Relaxed structures: Fm-3m Ag(111) on I4/mcm Ni2B(101)

7 cells of Ag(111) on 3 of Ni2B(101), with [1-21] along [010]; the film is strained by −1.6% and −4.0% in the plane and +2.4% along its normal. The learned potential PET-MAD placed the film on the substrate, for up to three pairs of terminations. DFT then relaxed up to 6 Å on each side of the interface, with the rest of the substrate held and the rest of the film rigid, and the same atoms of each slab alone.

The interface (Ag35B21Ni42), relaxed in r2SCAN+rVV10:
98
Lattice="-2.9812 3.9169 0 -6.2289 -7.8338 0 0 0 35.84" pbc="T T F"
Ni -8.303 -4.283 7.131
Ni -4.239 -4.283 7.131
Ni -3.156 -0.366 7.131
B -7.309 -2.459 7.373
B -3.245 -2.459 7.373
B -2.163 1.458 7.373
Ni -6.318 -5.928 7.528
Ni -5.236 -2.011 7.528
Ni -4.153 1.906 7.528
Ni -6.354 -3.817 8.601
Ni -5.272 0.1 8.601
Ni -1.208 0.1 8.601
B -8.398 -3.286 8.865
B -4.334 -3.286 8.865
B -3.251 0.631 8.865
Ni -4.376 -5.4 9.193
Ni -3.293 -1.483 9.193
Ni -2.211 2.434 9.193
Ni -6.44 -5.948 10.243
Ni -5.357 -2.031 10.243
Ni -4.274 1.886 10.243
B -5.416 -4.12 10.483
B -4.334 -0.203 10.483
B -0.27 -0.203 10.483
Ni -7.444 -3.623 10.745
Ni -3.38 -3.623 10.745
Ni -2.297 0.294 10.745
Ni -4.472 -5.455 11.826
Ni -3.389 -1.538 11.826
Ni -2.307 2.379 11.826
B -6.504 -4.95 12.086
B -5.421 -1.033 12.086
B -1.357 -1.033 12.086
Ni -6.558 -7.043 12.347
Ni -5.476 -3.126 12.347
Ni -4.393 0.791 12.347
Ni -7.535 -3.689 13.434
Ni -3.471 -3.684 13.431
Ni -2.389 0.228 13.436
B -7.586 -5.775 13.673
B -6.505 -1.857 13.673
B -2.444 -1.86 13.687
Ni -5.551 -5.29 13.946
Ni -4.473 -1.361 13.944
Ni -3.389 2.546 13.947
Ni -6.649 -7.124 14.981
Ni -5.567 -3.203 14.973
Ni -4.482 0.715 14.996
B -7.611 -2.695 15.322
B -3.56 -2.677 15.303
B -2.475 1.234 15.316
Ni -7.616 -4.817 15.559
Ni -6.548 -0.893 15.554
Ni -2.49 -0.877 15.567
Ni -5.586 -5.391 16.741
Ni -4.528 -1.422 16.727
Ni -3.44 2.476 16.714
B -8.66 -3.524 16.752
B -4.611 -3.517 16.752
B -3.536 0.416 16.817
Ni -2.607 -3.016 17.047
Ni -6.619 -3.054 17.061
Ni -1.503 0.901 17.057
Ag -2.256 -1.135 18.818
Ag -4.474 -2.893 19.035
Ag -6.181 -7.38 19.079
Ag -6.67 -4.648 19.113
Ag -7.04 -1.708 19.158
Ag -4.824 -0.118 19.229
Ag -2.707 1.61 19.199
Ag -1.638 0.27 21.449
Ag -5.67 -5.88 21.533
Ag -8.254 -4.754 21.543
Ag -3.465 -4.189 21.543
Ag -6.049 -3.075 21.48
Ag -3.828 -1.41 21.496
Ag -4.247 1.413 21.537
Ag -7.273 -6.032 23.929
Ag -5.067 -4.353 23.929
Ag -7.66 -3.234 23.929
Ag -2.861 -2.675 23.929
Ag -5.455 -1.556 23.929
Ag -3.249 0.123 23.929
Ag -3.637 2.921 23.929
Ag -6.287 -7.329 26.333
Ag -6.675 -4.531 26.333
Ag -4.469 -2.853 26.333
Ag -7.063 -1.734 26.333
Ag -2.264 -1.174 26.333
Ag -4.857 -0.055 26.333
Ag -2.652 1.624 26.333
Ag -5.683 -5.833 28.752
Ag -8.276 -4.714 28.752
Ag -3.477 -4.155 28.752
Ag -6.07 -3.035 28.752
Ag -3.865 -1.357 28.752
Ag -1.659 0.322 28.752
Ag -4.253 1.441 28.752

The strained slab of Fm-3m Ag(111) alone (Ag35), relaxed in r2SCAN+rVV10:
35
Lattice="-2.9812 3.9169 0 -6.2289 -7.8338 0 0 0 23.04" pbc="T T F"
Ag -6.257 -7.395 6.697
Ag -6.644 -4.597 6.697
Ag -4.44 -2.919 6.697
Ag -7.033 -1.8 6.696
Ag -2.232 -1.24 6.697
Ag -4.827 -0.121 6.699
Ag -2.62 1.559 6.697
Ag -5.664 -5.884 9.123
Ag -8.257 -4.765 9.124
Ag -3.459 -4.206 9.123
Ag -6.052 -3.086 9.12
Ag -3.846 -1.407 9.12
Ag -1.641 0.272 9.119
Ag -4.235 1.391 9.122
Ag -7.285 -6.043 11.521
Ag -5.079 -4.365 11.521
Ag -7.673 -3.246 11.521
Ag -2.874 -2.686 11.521
Ag -5.467 -1.567 11.521
Ag -3.261 0.112 11.521
Ag -3.649 2.91 11.521
Ag -6.299 -7.34 13.925
Ag -6.687 -4.543 13.925
Ag -4.482 -2.864 13.925
Ag -7.075 -1.745 13.925
Ag -2.276 -1.185 13.925
Ag -4.869 -0.066 13.925
Ag -2.664 1.612 13.925
Ag -5.695 -5.845 16.344
Ag -8.288 -4.725 16.344
Ag -3.489 -4.166 16.344
Ag -6.083 -3.047 16.344
Ag -3.877 -1.368 16.344
Ag -1.671 0.311 16.344
Ag -4.265 1.43 16.344
